Relaxed structures from a DFT study of a vacancy of S beside a vacancy of S in the same plane in free-standing monolayer SnS (puckered)

They can include metastable forms and reference structures, such as a clean host or a free molecule. Learned potentials proposed many of the starting structures, and made any amorphous part.

A slab (S48Sn50, charge +2), relaxed in HSE06:
98
Lattice="19.8228 0 0 0 22.1929 0 0 0 19" pbc="T T F"
Sn 0.27 0.006 7.513
S 2.033 20.379 8.025
Sn 3.982 17.633 8.149
Sn 8.009 0.069 8.162
Sn 11.897 -0.002 8.308
Sn 3.981 0.158 8.304
Sn 8.05 4.506 8.323
Sn 11.973 4.467 8.345
Sn 4.133 4.848 8.346
Sn 19.785 17.65 8.307
Sn 15.741 0.215 8.391
Sn 15.886 4.519 8.417
Sn 7.937 8.84 8.434
Sn 3.958 13.232 8.398
Sn 19.801 13.215 8.434
Sn 7.921 13.315 8.443
Sn 7.925 17.78 8.358
Sn 11.908 17.826 8.398
Sn 15.937 17.757 8.418
S 5.916 2.851 8.5
Sn 15.907 8.822 8.478
Sn 19.768 8.848 8.466
Sn 3.855 8.911 8.464
Sn 11.93 8.864 8.499
Sn 11.877 13.264 8.474
Sn 15.83 13.258 8.498
S 5.95 20.599 8.467
S 17.844 2.722 8.569
Sn 0.249 4.06 8.645
S 9.981 2.751 8.699
S 1.941 16.001 8.697
S 9.896 20.476 8.69
S 13.903 20.476 8.709
S 13.927 2.699 8.772
S 5.825 6.983 8.755
S 9.871 7.076 8.816
S 5.957 11.553 8.831
S 5.934 15.998 8.766
S 9.902 16.078 8.8
S 13.957 16.124 8.842
S 17.86 7.046 8.859
S 13.889 7.13 8.874
S 1.935 7.155 8.874
S 1.985 11.491 8.85
S 9.883 11.528 8.853
S 13.831 11.509 8.899
S 17.803 11.538 8.901
S 17.865 15.945 8.854
S 18.25 21.342 9.202
S 1.231 1.586 9.341
Sn 2.063 20.152 10.497
S 3.881 18.44 10.635
S 7.921 0.613 10.698
Sn 18.335 1.394 10.732
S 11.92 0.47 10.838
S 0.151 18.437 10.803
S 15.781 0.507 10.919
S 7.813 4.736 10.916
S 3.875 4.828 10.874
S 11.901 4.904 10.895
S 7.867 9.244 10.949
S 3.947 13.786 10.911
S 11.891 18.342 10.908
S 7.811 18.393 10.861
S 16.051 18.444 10.904
Sn 6.077 2.447 10.99
S 15.865 4.834 10.964
S 3.98 9.304 10.991
S 11.831 9.261 11.039
S 15.852 9.294 11.016
S 19.802 9.321 11.004
S 0.031 13.748 10.96
S 7.919 13.847 10.964
S 15.836 13.79 11.024
S 11.887 13.862 10.979
Sn 5.887 20.217 10.985
S 0.005 4.755 11.07
Sn 2.858 0.756 11.195
Sn 9.987 2.226 11.227
Sn 9.889 20.056 11.243
Sn 13.893 2.276 11.325
Sn 5.851 6.554 11.324
Sn 9.929 6.588 11.33
Sn 1.988 15.513 11.263
Sn 5.931 15.54 11.3
Sn 9.9 15.616 11.326
Sn 13.904 20.127 11.257
Sn 17.868 6.516 11.388
Sn 1.905 6.554 11.4
Sn 13.932 6.595 11.397
Sn 1.965 11.04 11.392
Sn 9.854 11.003 11.374
Sn 13.864 11.004 11.423
Sn 17.828 11.03 11.435
Sn 5.928 11.054 11.358
Sn 17.857 15.451 11.378
Sn 13.871 15.571 11.368
Sn 17.99 20.017 11.487

A slab (S48Sn50, charge +1, net moment 1 μB), relaxed in HSE06:
98
Lattice="19.8228 0 0 0 22.1929 0 0 0 19" pbc="T T F"
Sn 0.054 22.055 7.73
Sn 19.789 4.589 7.838
Sn 3.797 22.152 7.916
S 1.95 2.923 7.985
Sn 3.996 4.54 7.985
Sn 15.877 0.027 8.073
Sn 15.892 4.405 8.071
Sn 19.799 17.589 8.089
S 1.965 20.194 8.061
Sn 7.889 0.1 8.213
S 17.955 2.645 8.193
Sn 7.921 4.397 8.154
Sn 11.937 4.454 8.156
Sn 3.98 8.909 8.196
Sn 15.834 8.933 8.216
Sn 19.803 8.938 8.158
Sn 19.808 13.278 8.233
Sn 4 17.648 8.158
Sn 15.859 17.733 8.242
Sn 11.89 22.164 8.159
Sn 11.886 8.785 8.313
Sn 7.953 8.88 8.278
Sn 4.001 13.273 8.261
Sn 15.784 13.296 8.322
Sn 7.894 17.788 8.327
Sn 11.876 17.832 8.327
S 5.856 2.625 8.414
Sn 7.965 13.3 8.363
Sn 11.869 13.311 8.365
S 17.939 20.518 8.441
S 9.947 2.727 8.54
S 13.918 2.685 8.483
S 1.968 7.176 8.475
S 17.805 7.216 8.521
S 9.861 6.999 8.619
S 13.92 7.09 8.588
S 5.982 7.166 8.581
S 1.998 11.556 8.626
S 17.79 11.58 8.643
S 2.009 15.936 8.554
S 17.788 15.905 8.623
S 9.858 20.493 8.626
S 13.916 20.462 8.56
S 5.996 11.54 8.686
S 13.783 11.525 8.733
S 5.98 15.96 8.711
S 13.87 16.085 8.723
S 5.792 20.673 8.665
S 9.944 11.55 8.759
S 9.87 16.113 8.756
Sn 1.762 1.244 9.915
S 19.807 4.845 10.423
S 3.91 4.885 10.54
S 16.059 0.56 10.57
Sn 18.292 2.178 10.637
S 15.999 4.751 10.614
S 0.034 18.212 10.588
Sn 1.927 20.007 10.616
S 11.969 0.491 10.667
S 7.946 0.65 10.724
S 7.757 4.686 10.728
S 11.967 4.891 10.707
S 3.957 9.291 10.74
S 19.812 9.335 10.7
S 3.883 18.287 10.666
S 15.975 18.358 10.746
S 7.944 9.288 10.821
S 15.843 9.327 10.768
S 0.002 13.759 10.758
S 3.963 13.75 10.788
S 15.811 13.761 10.849
S 7.818 18.395 10.835
S 11.909 18.373 10.835
Sn 6.065 2.52 10.94
S 11.853 9.139 10.859
S 7.946 13.777 10.893
S 11.88 13.872 10.883
Sn 14.038 2.213 11.013
Sn 1.936 6.574 10.975
Sn 17.912 6.565 11.007
Sn 17.947 20.045 10.973
Sn 10.028 2.256 11.079
Sn 14.026 6.542 11.091
Sn 5.838 6.588 11.077
Sn 9.986 6.589 11.118
Sn 1.974 11.041 11.146
Sn 1.981 15.502 11.108
Sn 13.935 20.097 11.102
Sn 5.936 11.015 11.198
Sn 13.844 10.97 11.232
Sn 17.841 11.057 11.161
Sn 5.936 15.476 11.226
Sn 17.828 15.48 11.152
Sn 13.876 15.564 11.242
Sn 5.828 20.047 11.154
Sn 9.899 20.107 11.16
Sn 9.921 10.976 11.259
Sn 9.891 15.568 11.27

A slab (S48Sn50, charge +1, net moment 1 μB), relaxed in HSE06:
98
Lattice="19.8228 0 0 0 22.1929 0 0 0 19" pbc="T T F"
Sn 0.049 4.449 7.725
Sn 11.879 4.414 7.813
Sn 3.932 4.501 7.772
Sn 7.993 4.537 7.783
Sn 15.783 4.482 7.79
Sn 7.946 22.129 7.773
Sn 15.79 22.151 7.788
Sn 4.125 0.137 7.934
Sn 19.61 0.357 7.866
S 5.974 2.82 7.901
Sn 3.963 8.871 7.939
Sn 7.939 8.879 7.941
Sn 19.818 8.866 7.945
Sn 11.878 22.178 7.854
S 17.842 2.71 7.982
Sn 11.903 8.869 7.959
Sn 15.862 8.857 7.95
Sn 3.963 13.261 8.018
Sn 7.934 13.294 8.02
Sn 11.908 13.341 8.044
Sn 15.862 13.303 8.025
Sn 19.81 13.265 8.023
Sn 0.066 17.715 8.018
Sn 3.895 17.674 8.012
Sn 7.902 17.762 8.001
Sn 11.893 17.782 8.011
Sn 15.894 17.818 8.023
S 1.982 2.634 8.076
S 9.894 2.678 8.143
S 13.866 2.679 8.175
S 5.889 20.405 8.208
S 17.889 20.553 8.235
S 1.978 7.122 8.286
S 5.953 7.124 8.261
S 9.924 7.133 8.306
S 13.878 7.101 8.288
S 17.843 7.102 8.268
S 9.885 20.43 8.28
S 13.857 20.419 8.288
S 1.974 11.539 8.397
S 5.962 11.541 8.4
S 17.816 11.541 8.408
S 9.934 11.594 8.4
S 13.88 11.591 8.41
S 1.967 15.905 8.43
S 5.882 16.038 8.405
S 9.883 16.055 8.436
S 13.919 16.097 8.439
S 17.904 16.077 8.415
S 2.018 21.28 9.088
Sn 5.536 1.879 10.226
S 7.8 0.546 10.257
S 15.911 0.506 10.286
Sn 1.455 1.449 10.305
S 0.021 4.765 10.277
S 3.992 4.799 10.317
S 7.916 4.823 10.334
S 15.883 4.796 10.331
S 11.864 0.508 10.353
S 11.881 4.828 10.355
Sn 18.04 2.134 10.461
S 3.967 9.273 10.478
S 7.949 9.291 10.478
S 11.908 9.296 10.496
S 15.848 9.262 10.488
S 19.812 9.273 10.485
S 7.915 13.801 10.542
S 15.878 13.829 10.545
S 0.051 18.317 10.521
S 3.91 18.254 10.526
S 7.854 18.336 10.523
S 11.877 18.341 10.524
S 15.943 18.394 10.541
S 3.97 13.729 10.554
S 19.801 13.731 10.558
S 11.908 13.841 10.569
Sn 13.897 2.234 10.713
Sn 9.831 2.277 10.678
Sn 5.912 20.049 10.75
Sn 2 6.488 10.779
Sn 5.928 6.541 10.773
Sn 13.892 6.541 10.793
Sn 17.884 6.508 10.766
Sn 9.886 6.556 10.811
Sn 9.898 20.077 10.834
Sn 13.875 20.097 10.841
Sn 17.869 20.15 10.757
Sn 1.978 10.986 10.911
Sn 5.95 10.998 10.913
Sn 9.92 11.019 10.909
Sn 13.891 11.01 10.918
Sn 17.834 10.99 10.92
Sn 5.925 15.488 10.939
Sn 9.903 15.54 10.948
Sn 17.867 15.517 10.943
Sn 13.896 15.56 10.95
Sn 1.973 15.421 10.955
Sn 2.002 19.808 11.275

A slab (S48Sn50), relaxed in HSE06:
98
Lattice="19.8228 0 0 0 22.1929 0 0 0 19" pbc="T T F"
Sn 0.238 22.058 7.703
Sn 3.728 22.052 7.693
S 1.985 3.071 7.773
Sn 4.046 4.624 7.863
Sn 19.743 4.617 7.868
S 1.981 20.035 7.948
Sn 4.002 17.579 8.115
Sn 19.786 17.581 8.118
Sn 11.891 22.093 8.219
Sn 7.87 0.06 8.308
Sn 15.911 0.058 8.318
Sn 4.003 8.942 8.306
Sn 19.785 8.942 8.309
Sn 3.995 13.256 8.296
Sn 19.793 13.256 8.297
Sn 7.872 17.757 8.278
Sn 15.916 17.758 8.282
Sn 11.89 17.854 8.323
Sn 7.859 4.324 8.357
Sn 15.935 4.319 8.373
Sn 11.896 4.356 8.374
Sn 11.897 8.773 8.393
Sn 8.011 8.896 8.357
Sn 15.781 8.893 8.362
Sn 7.971 13.32 8.391
Sn 11.895 13.342 8.406
Sn 15.817 13.322 8.394
S 5.686 2.628 8.519
S 18.108 2.622 8.543
S 1.982 15.899 8.542
S 1.983 7.157 8.597
S 9.873 20.394 8.567
S 13.909 20.391 8.565
S 5.705 20.647 8.59
S 18.085 20.653 8.601
S 9.858 2.641 8.705
S 13.933 2.638 8.714
S 9.903 7.04 8.727
S 13.889 7.039 8.73
S 6.007 7.216 8.676
S 17.783 7.213 8.682
S 1.982 11.533 8.69
S 5.984 11.527 8.722
S 17.804 11.528 8.725
S 5.977 15.889 8.685
S 17.81 15.89 8.688
S 9.836 16.081 8.687
S 13.95 16.086 8.692
S 9.966 11.582 8.804
S 13.825 11.582 8.805
Sn 1.994 1.407 9.725
S 0.004 4.886 10.498
S 3.968 4.882 10.493
Sn 1.985 19.98 10.496
S 0.081 18.219 10.61
S 3.887 18.219 10.607
S 11.887 0.356 10.745
S 7.886 0.318 10.803
S 15.872 0.293 10.818
S 0.011 9.325 10.838
S 3.957 9.327 10.836
S 0.01 13.753 10.811
S 3.956 13.753 10.809
S 11.885 18.267 10.806
S 7.758 18.382 10.773
S 16.03 18.384 10.778
Sn 4.734 2.327 10.858
Sn 19.091 2.332 10.871
S 7.858 4.815 10.858
S 11.894 4.822 10.888
S 15.93 4.819 10.87
S 11.895 9.249 10.915
S 7.958 9.33 10.896
S 15.833 9.33 10.9
S 7.95 13.792 10.907
S 15.838 13.793 10.91
S 11.894 13.962 10.903
Sn 1.988 6.612 11.07
Sn 1.984 15.531 11.103
Sn 5.808 20.061 11.085
Sn 9.844 20.102 11.122
Sn 13.957 20.116 11.122
Sn 17.986 20.058 11.094
Sn 9.798 2.005 11.214
Sn 13.973 1.999 11.222
Sn 9.895 6.528 11.244
Sn 13.891 6.529 11.248
Sn 5.963 6.601 11.158
Sn 17.828 6.603 11.165
Sn 1.984 11.086 11.215
Sn 5.957 11.069 11.239
Sn 17.833 11.068 11.241
Sn 5.943 15.488 11.208
Sn 17.846 15.488 11.211
Sn 9.902 15.671 11.217
Sn 13.886 15.67 11.22
Sn 9.944 11.034 11.305
Sn 13.846 11.035 11.307

A slab (S48Sn50), relaxed in HSE06:
98
Lattice="19.8228 0 0 0 22.1929 0 0 0 19" pbc="T T F"
Sn 3.901 4.44 7.824
Sn 7.98 22.132 7.819
Sn 15.798 22.058 7.763
Sn 4.164 0.263 7.881
Sn 0.016 4.403 7.917
Sn 11.927 4.397 7.906
Sn 7.988 4.488 7.864
Sn 15.86 4.457 7.905
Sn 11.896 22.156 7.893
S 5.947 2.745 8.04
Sn 3.964 8.871 8.013
Sn 7.934 8.865 8.022
Sn 11.9 8.88 8.024
Sn 15.863 8.855 8.029
Sn 19.816 8.855 8.023
Sn 0.076 17.721 8.008
Sn 3.901 17.717 8.045
Sn 11.878 17.739 8.018
Sn 7.892 17.787 8.042
Sn 15.869 17.781 8.021
Sn 19.558 0.213 8.074
Sn 3.968 13.271 8.066
Sn 7.924 13.304 8.064
Sn 15.861 13.32 8.068
Sn 19.817 13.278 8.064
Sn 11.889 13.357 8.096
S 17.819 20.335 8.103
S 2.002 2.602 8.173
S 9.913 2.675 8.221
S 13.906 2.655 8.229
S 17.84 2.722 8.16
S 5.919 20.478 8.233
S 5.948 7.115 8.336
S 9.914 20.407 8.302
S 13.841 20.366 8.285
S 1.988 7.138 8.363
S 9.928 7.123 8.36
S 13.862 7.134 8.373
S 17.84 7.108 8.37
S 1.981 11.549 8.441
S 1.996 15.913 8.434
S 13.874 16.021 8.439
S 5.882 16.059 8.428
S 17.916 16.073 8.404
S 5.964 11.547 8.451
S 9.907 11.599 8.45
S 13.872 11.617 8.451
S 17.823 11.559 8.454
S 9.85 16.045 8.457
S 2.029 21.193 9.016
S 15.926 0.375 10.261
S 7.853 0.472 10.31
Sn 2.445 1.286 10.335
S 11.902 0.479 10.391
S 0.017 4.805 10.441
S 3.959 4.784 10.368
S 7.921 4.814 10.402
S 11.903 4.812 10.439
S 15.851 4.834 10.437
Sn 18.258 1.684 10.517
Sn 5.677 2.051 10.482
S 3.975 9.303 10.545
S 0.071 18.312 10.504
S 3.933 18.277 10.549
S 11.873 18.286 10.527
S 15.91 18.31 10.534
S 7.943 9.29 10.552
S 11.891 9.338 10.554
S 15.841 9.308 10.556
S 19.817 9.3 10.554
S 3.973 13.754 10.593
S 7.898 13.822 10.58
S 11.879 13.843 10.617
S 19.812 13.768 10.586
S 15.887 13.858 10.58
S 7.848 18.359 10.558
Sn 17.873 20.178 10.631
Sn 9.87 2.206 10.744
Sn 13.994 2.165 10.742
Sn 5.911 6.514 10.832
Sn 13.895 20.02 10.842
Sn 5.918 20.12 10.754
Sn 1.977 6.503 10.858
Sn 9.908 6.537 10.858
Sn 17.872 6.504 10.879
Sn 13.898 6.552 10.876
Sn 17.869 15.565 10.938
Sn 9.912 20.061 10.851
Sn 1.984 11.013 10.955
Sn 5.956 11.016 10.961
Sn 9.901 11.044 10.957
Sn 13.878 11.05 10.957
Sn 17.836 11.024 10.963
Sn 1.981 15.467 10.957
Sn 5.918 15.525 10.959
Sn 9.889 15.557 10.972
Sn 13.884 15.587 10.956
Sn 1.997 19.84 11.237

A slab (S48Sn50, charge -1, net moment 1 μB), relaxed in r2SCAN+rVV10:
98
Lattice="19.7938 0 0 0 21.7673 0 0 0 19" pbc="T T F"
Sn 0.178 21.589 7.661
Sn 19.714 4.61 7.928
S 1.846 2.872 8.03
Sn -0.002 17.303 8
Sn 3.997 17.305 8.014
S 1.958 19.657 7.965
Sn 3.962 21.749 7.958
Sn 15.915 0.091 8.099
Sn 7.977 0.003 8.201
Sn 3.985 4.315 8.195
Sn 15.808 4.398 8.194
Sn 19.766 8.795 8.247
Sn 3.994 13.028 8.239
Sn 19.765 13.022 8.206
Sn 7.933 17.448 8.212
Sn 15.884 17.376 8.159
Sn 11.918 17.464 8.222
Sn 11.926 21.743 8.156
Sn 11.794 4.352 8.338
Sn 3.984 8.713 8.304
Sn 15.724 8.782 8.305
Sn 7.938 13.084 8.35
Sn 15.765 13.078 8.296
S 5.94 20.024 8.343
S 17.886 2.707 8.38
Sn 11.768 8.636 8.4
Sn 7.897 8.679 8.398
Sn 11.835 13.096 8.354
S 17.945 20.127 8.424
Sn 7.634 4.087 8.541
S 1.987 15.603 8.483
S 9.97 19.968 8.537
S 13.944 20.07 8.536
S 13.857 2.643 8.611
S 1.956 7.031 8.641
S 5.989 15.634 8.636
S 17.776 15.563 8.598
S 9.806 2.594 8.746
S 13.795 6.946 8.741
S 17.728 7.102 8.659
S 1.989 11.319 8.674
S 17.763 11.315 8.683
S 9.913 15.745 8.687
S 13.929 15.686 8.651
S 9.801 6.847 8.785
S 5.947 6.989 8.803
S 5.978 11.327 8.758
S 13.763 11.332 8.773
S 9.906 11.351 8.827
S 5.519 2.283 8.911
Sn 1.386 1.297 9.992
S 19.73 4.814 10.525
S 0.03 17.83 10.512
S 3.893 17.898 10.512
Sn 1.966 19.66 10.479
S 16.04 0.508 10.601
S 7.991 0.176 10.729
S 11.945 0.395 10.681
S 3.842 4.747 10.74
S 15.878 4.732 10.739
S 0.005 13.513 10.718
S 3.95 13.54 10.745
S 11.988 17.894 10.715
S 7.832 17.986 10.714
S 15.98 17.975 10.664
Sn 18.292 2.288 10.845
S 3.933 9.165 10.832
S 15.776 9.181 10.842
S 19.766 9.191 10.775
S 15.811 13.497 10.819
Sn 4.22 1.06 10.873
S 11.851 4.711 10.872
S 11.823 9.079 10.922
S 7.912 9.155 10.929
S 7.931 13.589 10.868
S 11.875 13.65 10.867
Sn 17.941 19.677 10.936
Sn 5.811 19.777 10.872
S 7.78 4.638 11.002
Sn 1.97 15.301 11.048
Sn 14.003 2.11 11.115
Sn 1.949 6.476 11.15
Sn 17.816 6.519 11.15
Sn 17.807 15.238 11.129
Sn 13.911 19.665 11.076
Sn 9.804 19.76 11.109
Sn 9.834 1.962 11.234
Sn 13.85 6.432 11.247
Sn 1.955 10.911 11.209
Sn 17.779 10.919 11.212
Sn 5.922 15.299 11.167
Sn 9.893 15.39 11.222
Sn 13.86 15.361 11.195
Sn 5.799 6.395 11.31
Sn 9.793 6.374 11.304
Sn 5.914 10.883 11.28
Sn 9.882 10.861 11.339
Sn 13.793 10.875 11.287

A slab (S48Sn50, charge -1, net moment 1 μB), relaxed in r2SCAN+rVV10:
98
Lattice="19.7938 0 0 0 21.7673 0 0 0 19" pbc="T T F"
Sn -0.001 4.427 7.87
Sn 3.96 17.341 7.911
Sn 0.183 21.732 7.874
Sn 7.954 21.716 7.86
Sn 3.982 0.013 8.023
Sn 15.914 0.017 7.953
Sn 3.91 4.344 7.981
Sn 15.85 4.367 8.032
Sn 7.939 17.386 8.048
Sn 19.79 17.357 7.959
S 2.049 19.758 8.015
Sn 11.915 21.757 7.981
Sn 7.819 4.288 8.078
Sn 11.859 4.345 8.064
Sn 3.959 8.713 8.132
Sn 19.779 8.749 8.12
Sn 15.789 8.751 8.148
Sn 3.976 13.047 8.106
Sn 19.776 13.051 8.115
Sn 11.904 17.441 8.102
Sn 15.864 17.434 8.102
S 5.95 19.958 8.126
S 1.906 2.675 8.158
Sn 7.909 8.704 8.165
Sn 11.843 8.693 8.188
Sn 7.934 13.08 8.175
Sn 11.87 13.081 8.204
Sn 15.802 13.078 8.183
S 5.814 2.524 8.321
S 17.881 2.628 8.275
S 17.922 20.069 8.337
S 9.86 2.599 8.398
S 13.876 2.618 8.41
S 1.968 15.62 8.41
S 9.926 20.013 8.39
S 13.905 20.043 8.419
S 9.866 6.93 8.547
S 1.96 7.003 8.507
S 5.938 6.983 8.543
S 13.838 6.958 8.544
S 17.775 7.036 8.506
S 1.978 11.332 8.55
S 5.991 15.619 8.48
S 17.782 15.631 8.508
S 5.962 11.332 8.58
S 9.921 11.338 8.627
S 13.823 11.328 8.629
S 17.778 11.331 8.58
S 9.933 15.69 8.557
S 13.893 15.725 8.58
Sn 1.518 1.261 10.325
S 7.806 0.372 10.377
S 19.752 4.744 10.444
S 3.944 17.861 10.42
S 11.882 0.445 10.492
S 15.977 0.464 10.461
S 3.914 4.688 10.532
S 0.022 17.851 10.473
Sn 1.969 19.683 10.516
Sn 5.302 1.461 10.618
S 7.852 4.657 10.605
S 11.854 4.703 10.603
S 15.866 4.712 10.57
S 0.005 13.526 10.632
S 3.96 13.536 10.619
S 7.874 17.939 10.553
S 11.898 17.957 10.607
S 15.921 17.981 10.618
Sn 18.256 2.094 10.728
S 3.95 9.143 10.663
S 7.916 9.135 10.699
S 11.858 9.09 10.721
S 15.812 9.137 10.689
S 19.783 9.158 10.652
S 7.935 13.541 10.699
S 15.824 13.527 10.708
S 11.888 13.576 10.728
Sn 5.843 19.715 10.659
Sn 17.918 19.701 10.844
Sn 9.773 2.104 10.908
Sn 13.955 2.131 10.928
Sn 9.864 19.679 10.94
Sn 1.975 6.391 11.004
Sn 5.859 6.371 11.043
Sn 13.861 6.418 11.045
Sn 17.835 6.458 11.005
Sn 1.985 15.297 10.962
Sn 5.933 15.293 11.014
Sn 17.831 15.274 11.037
Sn 13.896 19.716 10.963
Sn 9.825 6.392 11.051
Sn 9.89 10.845 11.139
Sn 13.831 10.842 11.14
Sn 1.975 10.88 11.075
Sn 5.929 10.864 11.1
Sn 17.802 10.871 11.099
Sn 9.892 15.309 11.086
Sn 13.869 15.295 11.106

A slab (S48Sn50, charge -1, net moment 1 μB), relaxed in HSE06:
98
Lattice="19.8228 0 0 0 22.1929 0 0 0 19" pbc="T T F"
Sn 3.971 17.668 7.929
Sn 0.174 22.148 7.936
Sn 7.983 22.109 7.907
Sn 15.945 -0.002 8.013
Sn 0.027 4.453 7.975
Sn 0.006 17.689 7.988
S 2.068 20.216 8.047
Sn 4.047 22.152 8.04
Sn 11.94 22.173 8.045
Sn 3.903 4.348 8.095
Sn 11.863 4.401 8.132
Sn 15.867 4.442 8.093
Sn 3.987 13.278 8.119
Sn 19.814 13.278 8.129
Sn 7.97 17.707 8.058
Sn 11.936 17.75 8.114
Sn 15.894 17.756 8.121
S 5.999 20.324 8.088
Sn 7.806 4.335 8.161
Sn 3.967 8.848 8.175
Sn 7.915 8.83 8.199
Sn 11.861 8.828 8.211
Sn 15.825 8.876 8.185
Sn 19.82 8.881 8.162
Sn 7.953 13.306 8.173
Sn 11.898 13.307 8.203
Sn 15.838 13.298 8.183
S 1.902 2.667 8.304
S 17.895 2.705 8.321
S 17.94 20.463 8.34
S 5.819 2.569 8.419
S 9.86 2.655 8.429
S 13.894 2.683 8.43
S 1.976 15.941 8.378
S 6.001 15.951 8.43
S 9.962 20.409 8.384
S 13.935 20.457 8.423
S 1.972 7.146 8.533
S 13.856 7.095 8.548
S 17.815 7.161 8.512
S 1.987 11.559 8.523
S 5.977 11.561 8.547
S 17.816 11.553 8.547
S 9.971 15.992 8.506
S 13.924 16.028 8.537
S 17.825 15.964 8.468
S 5.942 7.113 8.558
S 9.886 7.071 8.554
S 9.937 11.566 8.584
S 13.86 11.551 8.585
S 7.817 0.338 10.422
Sn 1.439 1.236 10.433
S 3.958 18.219 10.429
S 16.005 0.48 10.519
S 19.789 4.853 10.53
S 0.035 18.208 10.494
Sn 1.993 20.033 10.539
S 11.899 0.46 10.553
S 3.922 4.815 10.622
S 15.881 4.83 10.623
S 0.012 13.804 10.633
S 3.975 13.815 10.618
S 7.908 18.269 10.556
S 11.931 18.291 10.612
S 15.946 18.319 10.631
Sn 5.865 20.069 10.616
Sn 5.289 1.376 10.658
S 7.876 4.788 10.673
S 11.871 4.807 10.661
S 3.965 9.35 10.691
S 7.932 9.335 10.715
S 11.881 9.302 10.728
S 15.842 9.331 10.708
S 19.817 9.358 10.68
S 7.951 13.826 10.682
S 11.916 13.837 10.714
S 15.864 13.802 10.694
Sn 18.205 2.117 10.763
Sn 17.952 20.04 10.836
Sn 9.772 2.096 10.921
Sn 13.964 2.156 10.936
Sn 1.996 15.573 10.92
Sn 9.885 20.008 10.921
Sn 1.976 6.521 11.028
Sn 13.876 6.536 11.045
Sn 17.866 6.574 11.008
Sn 1.983 11.086 11.044
Sn 5.953 15.579 10.959
Sn 9.92 15.582 11.03
Sn 17.865 15.553 10.991
Sn 13.92 20.042 10.951
Sn 5.875 6.503 11.059
Sn 9.848 6.515 11.055
Sn 13.86 11.049 11.093
Sn 5.947 11.074 11.063
Sn 9.91 11.054 11.093
Sn 17.831 11.073 11.063
Sn 13.9 15.56 11.055

A slab (S48Sn50, charge -2), relaxed in r2SCAN+rVV10:
98
Lattice="19.7938 0 0 0 21.7673 0 0 0 19" pbc="T T F"
Sn 0.181 21.565 7.634
Sn 4.021 17.279 7.948
S 2.004 19.663 7.851
Sn 19.67 4.566 7.975
Sn 0.015 17.329 7.976
Sn 4.029 21.675 7.993
S 1.805 2.858 8.096
Sn 7.969 17.398 8.146
Sn 15.905 17.397 8.141
Sn 15.924 0.098 8.174
Sn 3.993 13.026 8.22
Sn 19.771 13.024 8.2
Sn 11.94 17.435 8.178
Sn 8.004 21.734 8.203
Sn 11.937 21.724 8.169
Sn 3.969 4.247 8.302
Sn 15.827 4.376 8.307
Sn 3.974 8.691 8.349
Sn 19.759 8.787 8.303
Sn 7.94 13.083 8.32
Sn 11.851 13.093 8.342
Sn 15.781 13.086 8.298
S 6.025 19.947 8.295
Sn 11.792 4.342 8.425
Sn 7.887 8.676 8.442
Sn 11.756 8.656 8.436
Sn 15.714 8.785 8.357
S 1.994 15.596 8.429
S 17.935 20.1 8.409
S 9.994 19.942 8.515
S 13.931 20.031 8.505
S 17.874 2.711 8.623
Sn 7.569 4.004 8.633
S 6.011 15.595 8.565
S 17.796 15.577 8.56
S 9.947 15.676 8.628
S 13.957 15.681 8.625
S 13.854 2.646 8.705
S 1.941 7.024 8.713
S 17.723 7.114 8.741
S 1.988 11.318 8.679
S 17.772 11.315 8.698
S 9.797 2.584 8.811
S 9.798 6.869 8.842
S 13.769 6.977 8.802
S 5.97 11.324 8.753
S 13.79 11.332 8.788
S 9.912 11.36 8.826
S 5.941 6.982 8.86
S 5.491 2.237 9.056
Sn 1.2 1.255 10.014
Sn 2.092 19.792 10.35
S 3.924 17.852 10.431
S 0.092 17.857 10.467
S 19.722 4.855 10.583
S 7.888 17.893 10.643
S 16.011 17.972 10.646
S 8.01 0.11 10.729
S 11.941 0.343 10.701
S 15.943 0.367 10.675
S 0.021 13.543 10.698
S 3.954 13.57 10.71
S 11.991 17.853 10.661
S 3.832 4.747 10.841
S 15.824 4.805 10.832
S 19.769 9.226 10.822
S 15.842 13.535 10.809
S 7.933 13.604 10.828
S 11.901 13.652 10.845
Sn 5.814 19.738 10.822
Sn 4.029 0.843 10.893
S 3.929 9.19 10.866
S 15.781 9.209 10.887
Sn 18.003 19.679 10.907
S 11.829 4.725 10.95
S 11.815 9.141 10.952
S 7.905 9.199 10.96
Sn 1.984 15.361 10.998
Sn 18.501 2.457 11.112
S 7.775 4.641 11.075
Sn 5.93 15.338 11.106
Sn 17.842 15.294 11.092
Sn 9.832 19.672 11.085
Sn 13.963 19.678 11.052
Sn 14.016 2.019 11.187
Sn 1.968 6.501 11.221
Sn 17.776 6.549 11.231
Sn 1.957 10.953 11.216
Sn 17.78 10.959 11.228
Sn 9.904 15.415 11.171
Sn 13.869 15.385 11.17
Sn 9.836 1.888 11.273
Sn 13.811 6.473 11.311
Sn 5.909 10.927 11.278
Sn 9.873 10.919 11.343
Sn 13.794 10.918 11.304
Sn 5.801 6.395 11.366
Sn 9.781 6.381 11.353
